Relaxed crystal structures

Cu3POSe3 (Cm), relaxed in HSE06:
{"group": "Cm", "cell": {"a": 8.294, "b": 7.52, "c": 6.386, "beta": 128.97}, "sites": [["Cu", "2a", 0, 0, 0], ["Cu", "4b", 0.1421, 0.2801, 0.5685], ["P", "2a", 0.6215, 0, 0.102], ["O", "2a", 0.5655, 0, 0.2876], ["Se", "2a", 0.9674, 0, 0.3397], ["Se", "4b", 0.0093, 0.2677, 0.8179]]}
